Relaxed point defects in HfIrGa (P-62m)

Each is one defect in a periodic cell, named by the atoms that it adds and removes. Nearby atoms may have rearranged, and its site needn't be the most stable one. Unless it was free, the lattice is the bulk crystal's, which may come from another functional.

One interstitial H atom (Ga6HHf6Ir6), relaxed in r2SCAN with the lattice free:
19
Lattice="0 -0.0001 6.8985 3.5787 6.1985 0.0001 -7.1574 0 0" pbc="T T T"
Hf -1.363 2.33 0.005
Hf -4.937 3.674 0.005
H 0.041 4.036 0.008
Hf -0.735 6.105 0.005
Ga -6.216 1.492 1.729
Ir -3.538 1.97 1.657
Ga -2.613 4.528 1.729
Ga 1.793 6.089 1.729
Ir 0.041 4.036 1.859
Hf -1.415 2.308 3.437
Hf -4.893 3.64 3.437
Hf -0.728 6.161 3.438
Ir -3.538 6.102 3.607
Ir 0.041 4.036 5.024
Ga -6.129 1.639 5.163
Ir -3.538 1.97 5.235
Ga -2.53 4.38 5.163
Ga 1.623 6.09 5.163
Ir -3.538 6.102 6.735
